Relaxed crystal structures

Sr3Fe2W2O12 (P-4), relaxed in r2SCAN+U:
{"group": "P-4", "cell": {"a": 5.524, "c": 7.88}, "sites": [["Sr", "1b", 0, 0, 0.5], ["Sr", "1c", 0.5, 0.5, 0], ["Sr", "1d", 0.5, 0.5, 0.5], ["Fe", "2g", 0, 0.5, 0.2493], ["W", "2g", 0, 0.5, 0.759], ["O", "2g", 0, 0.5, 0.5048], ["O", "2g", 0, 0.5, 0.9936], ["O", "4h", 0.2783, 0.7334, 0.2544], ["O", "4h", 0.7547, 0.7683, 0.2589]]}

Sr2FeO4 (C2/m), relaxed in r2SCAN+U:
{"group": "C2/m", "cell": {"a": 10.939, "b": 5.874, "c": 6.987, "beta": 97.16}, "sites": [["Sr", "2a", 0, 0, 0], ["Sr", "2c", 0, 0, 0.5], ["Sr", "4i", 0.6853, 0, 0.1575], ["Fe", "4i", 0.3283, 0, 0.2952], ["O", "4i", 0.4394, 0, 0.5377], ["O", "4i", 0.1603, 0, 0.2994], ["O", "8j", 0.3691, 0.251, 0.1565]]}

Sr3Fe2W2O12 (R3), relaxed in r2SCAN+U:
{"group": "R3", "cell": {"a": 5.543, "c": 27.098}, "sites": [["Sr", "3a", 0, 0, 0.125], ["Sr", "3a", 0, 0, 0.3722], ["Sr", "3a", 0, 0, 0.6222], ["Fe", "3a", 0, 0, -0.0053], ["Fe", "3a", 0, 0, 0.5016], ["W", "3a", 0, 0, 0.2467], ["W", "3a", 0, 0, 0.751], ["O", "9b", 0.5279, 0.0003, 0.1213], ["O", "9b", 0.4685, -0.0087, 0.3753], ["O", "9b", 0.5401, 0.0185, 0.6257], ["O", "9b", 0.4731, -0.0082, 0.8755]]}

Sr2Fe2W2O11 (R32), relaxed in r2SCAN+U:
{"group": "R32", "cell": {"a": 5.745, "c": 31.322}, "sites": [["Sr", "6c", 0, 0, 0.1115], ["Fe", "6c", 0, 0, 0.381], ["W", "3a", 0, 0, 0], ["W", "3b", 0, 0, 0.5], ["O", "6c", 0, 0, 0.4399], ["O", "18f", 0.1501, 0.3022, 0.0372], ["O", "9e", 0.3188, 0, 0.5]]}
